Relaxed structures from a DFT study of these cases:
- a 2-atom Ir cluster on hydroxylated monoclinic HfO2(-111), with 2.3 terminal OH and 2.3 bridging OH per nm²
- a single Ir adatom on hydroxylated monoclinic HfO2(-111), with 2.3 terminal OH and 2.3 bridging OH per nm²
- a 3-atom Ir cluster on hydroxylated monoclinic HfO2(-111), with 2.3 terminal OH and 2.3 bridging OH per nm²

They can include metastable forms and reference structures, such as a clean host or a free molecule. Learned potentials proposed many of the starting structures, and made any amorphous part.

A slab (H12Hf36Ir3O78, net moment 3 μB), relaxed in rev-vdW-DF2 with the first 45 atoms held:
129
Lattice="11.8704 0 0 -4.9449 11.0328 0 0 0 29.8" pbc="T T F"
H 5.752 0.768 2.002
H 0.146 4.445 2.002
H 6.412 8.123 2.002
O 6.536 0.736 2.554
O 0.931 4.414 2.554
O 7.197 8.091 2.554
H 7.313 2.318 2.788
H 1.708 5.995 2.788
H -3.897 9.673 2.788
O 7.826 3.063 3.194
O 2.221 6.74 3.194
O -3.384 10.418 3.194
O 10.59 0.437 3.717
O 4.985 4.115 3.717
O -0.62 7.792 3.717
O 4.18 0.523 3.891
O -1.425 4.201 3.891
O 4.84 7.878 3.891
O 1.743 1.993 4.308
Hf 9.5 2.306 4.263
O 8.008 5.67 4.308
Hf 3.895 5.984 4.263
O 2.403 9.348 4.308
Hf -1.71 9.662 4.263
Hf 6.26 0.164 4.484
O 8.253 0.694 4.527
Hf 3.756 2.563 4.467
Hf 0.655 3.842 4.484
O 2.648 4.372 4.527
Hf -1.849 6.241 4.467
Hf 6.92 7.519 4.484
O -2.957 8.05 4.527
Hf 4.416 9.918 4.467
Hf 0.508 0.409 4.787
Hf 6.773 4.087 4.787
Hf 1.168 7.764 4.787
O 5.818 2.115 5.187
O 0.212 5.793 5.187
O 6.478 9.47 5.187
O -0.556 2.245 5.378
O 5.71 5.923 5.378
O 0.105 9.6 5.378
O 8.502 3.201 5.728
O 2.897 6.879 5.728
O -2.708 10.556 5.728
O 3.696 2.796 6.445
O 4.375 10.162 6.431
O -1.901 6.443 6.456
O 6.612 0.16 6.796
O 1.017 3.852 6.82
O 7.294 7.515 6.806
O 0.195 0.297 6.974
O 6.476 3.986 6.952
O 0.856 7.63 6.968
Hf 5.473 1.995 7.326
Hf -0.11 5.648 7.31
Hf 6.16 9.339 7.301
O 4.868 7.765 7.526
O 4.216 0.41 7.588
Hf -0.254 2.298 7.626
O -1.388 4.084 7.639
Hf 5.996 5.967 7.553
Hf 0.39 9.641 7.581
O 4.022 5.367 7.738
Hf 2.907 7.182 7.75
O -1.582 9.028 7.718
O 9.648 1.67 7.787
Hf 8.509 3.487 7.779
Hf -2.7 10.861 7.77
Hf 8.338 0.106 7.992
Hf -2.842 7.469 8.028
Hf 2.791 3.758 8.054
O 1.772 1.816 8.338
O 2.418 9.159 8.327
O 8.032 5.473 8.379
O 7.221 1.96 8.545
O 1.628 5.6 8.616
O -3.959 9.303 8.558
O 4.556 2.989 8.889
O -1.054 6.616 8.917
O 5.09 10.177 8.868
O 6.034 6.387 9.582
O 0.389 9.897 9.62
O -0.193 2.681 9.704
O 3.207 7.265 9.894
O 8.77 3.563 9.988
O -2.288 10.996 9.957
O -3.193 7.362 10.138
O 3.015 11.011 10.094
O 2.478 3.609 10.226
O 0.15 0.097 10.45
Hf 1.443 1.649 10.539
Hf 7.758 5.418 10.518
Hf 2.125 9.055 10.516
Hf 7.541 1.921 10.831
Hf 2.002 5.642 10.76
Hf -3.59 9.356 10.822
Hf 5.118 10.598 10.803
O 5.461 1.43 10.887
Hf -1.102 6.88 10.885
Hf 4.556 3.353 10.976
O 6.52 3.842 11.043
O 0.055 5.059 11.04
Hf 4.99 7.236 11.06
O 0.935 7.435 11.061
O 6.324 8.814 11.067
Hf -1.335 3.507 11.207
Hf -0.602 10.735 11.221
O 9.609 1.531 11.305
O 4.032 5.408 11.395
O -1.5 8.862 11.364
O -2.375 5.385 11.623
O 3.906 9.035 11.603
O 6.582 6.335 12.204
O 1.149 10.031 12.171
H 1.656 10.792 12.59
O 7.338 1.347 12.772
H 6.327 5.598 12.79
Ir 3.106 1.62 12.894
O -3.59 8.768 12.936
O 4.171 3.168 13.001
O 2.002 5.103 12.963
Ir 0.606 2.018 13.073
O -0.878 3.144 13.156
H 1.249 4.527 13.24
H 2.823 4.586 13.18
H 7.46 8.331 13.233
Ir -3.387 10.817 13.219
H 8.137 1.347 13.324
